Relaxed surfaces of La2Pd4GaGe3 (P-4m2)

Miller indices refer to the conventional cell with roughly a = 4.4 Å, c = 10.2 Å. A slab's termination, or an adsorbate's site, needn't be the most stable one. Unless it was free, the lattice is the bulk crystal's, which may come from another functional.

A (112) slab with H added as an adsorbate (Ga3Ge9HLa6Pd12), relaxed in r2SCAN with the first 18 atoms held:
31
Lattice="6.1853 0 0 0 11.9029 0 0 0 22.2232" pbc="T T F"
Ge 1.556 10.687 6.799
Pd 1.579 4.385 6.859
Ge 3.415 2.744 7.044
Ga 5.924 2.768 7.034
La 4.606 5.862 7.348
La 4.648 11.669 7.288
Pd 0.149 8.756 7.438
Pd 2.922 8.735 7.455
Pd 1.559 1.07 7.732
Ge 1.508 6.688 7.751
Ge 4.632 9.005 9.188
Pd 4.641 2.995 9.332
La 1.535 4.068 9.703
Ge 0.077 1.13 9.862
Ga 3.007 1.13 9.862
Pd 0.009 7.082 9.862
Pd 3.037 7.082 9.862
La 1.535 10.095 10.02
Pd 4.677 11.156 10.438
Ge 4.623 5.157 10.541
Pd 1.537 1.175 12.003
Ge 1.509 7.473 11.967
Pd 0.134 5.422 12.29
Pd 2.904 5.42 12.274
La 4.615 2.517 12.421
La 4.554 8.305 12.382
Ge 3.35 11.384 12.629
Ga 5.85 11.533 12.81
Ge 1.52 3.472 12.898
Pd 1.482 9.786 12.958
H 6.063 9.875 13.63

A (112) slab with H added as an adsorbate (Ga3Ge9HLa6Pd12), relaxed in r2SCAN with the first 18 atoms held:
31
Lattice="6.1853 0 0 0 11.9029 0 0 0 22.2232" pbc="T T F"
Ge 1.556 10.687 6.799
Pd 1.579 4.385 6.859
Ge 3.415 2.744 7.044
Ga 5.924 2.768 7.034
La 4.606 5.862 7.348
La 4.648 11.669 7.288
Pd 0.149 8.756 7.438
Pd 2.922 8.735 7.455
Pd 1.559 1.07 7.732
Ge 1.508 6.688 7.751
Ge 4.632 9.005 9.188
Pd 4.641 2.995 9.332
La 1.535 4.068 9.703
Ge 0.077 1.13 9.862
Ga 3.007 1.13 9.862
Pd 0.009 7.082 9.862
Pd 3.037 7.082 9.862
La 1.535 10.095 10.02
Pd 4.634 11.18 10.369
Ge 4.631 5.162 10.502
Pd 1.552 1.236 11.981
Ge 1.506 7.488 12.001
Pd 0.078 5.469 12.378
Pd 2.983 5.485 12.363
La 4.607 8.363 12.39
La 4.627 2.541 12.459
Ge 3.398 11.47 12.646
Ga 5.927 11.454 12.64
Pd 1.569 9.817 12.846
Ge 1.538 3.53 12.86
H 4.623 5.797 13.101

A (112) slab with H added as an adsorbate (Ga3Ge9HLa6Pd12), relaxed in r2SCAN with the first 18 atoms held:
31
Lattice="6.1853 0 0 0 11.9029 0 0 0 22.2232" pbc="T T F"
Ge 1.556 10.687 6.799
Pd 1.579 4.385 6.859
Ge 3.415 2.744 7.044
Ga 5.924 2.768 7.034
La 4.606 5.862 7.348
La 4.648 11.669 7.288
Pd 0.149 8.756 7.438
Pd 2.922 8.735 7.455
Pd 1.559 1.07 7.732
Ge 1.508 6.688 7.751
Ge 4.632 9.005 9.188
Pd 4.641 2.995 9.332
La 1.535 4.068 9.703
Ge 0.077 1.13 9.862
Ga 3.007 1.13 9.862
Pd 0.009 7.082 9.862
Pd 3.037 7.082 9.862
La 1.535 10.095 10.02
Pd 4.628 11.165 10.411
Ge 4.631 5.163 10.516
Pd 1.576 1.124 11.972
Ge 1.504 7.469 11.953
Pd 2.92 5.438 12.241
Pd 0.147 5.415 12.261
La 4.66 2.463 12.406
La 4.603 8.25 12.381
Ge 3.416 11.405 12.722
Ga 5.936 11.369 12.676
Pd 1.593 9.751 12.882
Ge 1.556 3.487 13.022
H 1.556 3.247 14.569

A (112) slab with S added as an adsorbate (Ga3Ge9La6Pd12S), relaxed in r2SCAN with the first 18 atoms held:
31
Lattice="6.1853 0 0 0 11.9029 0 0 0 22.2232" pbc="T T F"
Ge 1.556 10.687 6.799
Pd 1.579 4.385 6.859
Ge 3.415 2.744 7.044
Ga 5.924 2.768 7.034
La 4.606 5.862 7.348
La 4.648 11.669 7.288
Pd 0.149 8.756 7.438
Pd 2.922 8.735 7.455
Pd 1.559 1.07 7.732
Ge 1.508 6.688 7.751
Ge 4.632 9.005 9.188
Pd 4.641 2.995 9.332
La 1.535 4.068 9.703
Ge 0.077 1.13 9.862
Ga 3.007 1.13 9.862
Pd 0.009 7.082 9.862
Pd 3.037 7.082 9.862
La 1.535 10.095 10.02
Ge 4.638 5.155 10.523
Pd 4.65 11.168 10.559
Pd 1.581 1.256 11.926
Ge 1.511 7.348 11.918
Pd 0.13 5.348 12.308
Pd 2.949 5.376 12.287
La 4.624 8.239 12.38
La 4.664 2.438 12.49
Ge 3.204 11.335 12.63
Ga 6.12 11.315 12.66
Pd 1.594 9.538 12.919
Ge 1.57 3.462 12.97
S 4.652 0.173 14.309

A (112) slab with S added as an adsorbate (Ga3Ge9La6Pd12S), relaxed in r2SCAN with the first 18 atoms held:
31
Lattice="6.1853 0 0 0 11.9029 0 0 0 22.2232" pbc="T T F"
Ge 1.556 10.687 6.799
Pd 1.579 4.385 6.859
Ge 3.415 2.744 7.044
Ga 5.924 2.768 7.034
La 4.606 5.862 7.348
La 4.648 11.669 7.288
Pd 0.149 8.756 7.438
Pd 2.922 8.735 7.455
Pd 1.559 1.07 7.732
Ge 1.508 6.688 7.751
Ge 4.632 9.005 9.188
Pd 4.641 2.995 9.332
La 1.535 4.068 9.703
Ge 0.077 1.13 9.862
Ga 3.007 1.13 9.862
Pd 0.009 7.082 9.862
Pd 3.037 7.082 9.862
La 1.535 10.095 10.02
Ge 4.613 5.156 10.529
Pd 4.721 11.154 10.469
Ge 1.521 7.435 11.917
Pd 1.411 1.231 11.994
Pd 0.105 5.435 12.288
Pd 2.897 5.401 12.28
La 4.567 2.504 12.413
La 4.56 8.307 12.472
Ge 3.23 11.459 12.488
Ge 1.474 3.494 12.915
Pd 1.608 9.673 12.991
Ga 5.812 11.594 13.019
S 5.872 9.794 14.418

A (112) slab with S added as an adsorbate (Ga3Ge9La6Pd12S), relaxed in r2SCAN with the first 18 atoms held:
31
Lattice="6.1853 0 0 0 11.9029 0 0 0 22.2232" pbc="T T F"
Ge 1.556 10.687 6.799
Pd 1.579 4.385 6.859
Ge 3.415 2.744 7.044
Ga 5.924 2.768 7.034
La 4.606 5.862 7.348
La 4.648 11.669 7.288
Pd 0.149 8.756 7.438
Pd 2.922 8.735 7.455
Pd 1.559 1.07 7.732
Ge 1.508 6.688 7.751
Ge 4.632 9.005 9.188
Pd 4.641 2.995 9.332
La 1.535 4.068 9.703
Ge 0.077 1.13 9.862
Ga 3.007 1.13 9.862
Pd 0.009 7.082 9.862
Pd 3.037 7.082 9.862
La 1.535 10.095 10.02
Pd 4.638 11.176 10.401
Ge 4.657 5.16 10.469
Ge 1.475 7.516 11.914
Pd 1.545 1.107 11.984
Pd 0.221 5.372 12.195
Pd 3.06 5.612 12.295
La 4.585 8.314 12.398
La 4.544 2.47 12.468
Ge 3.419 11.378 12.711
Ga 5.912 11.359 12.709
Pd 1.58 9.769 12.879
Ge 1.249 3.285 13.117
S 3.038 4.156 14.16
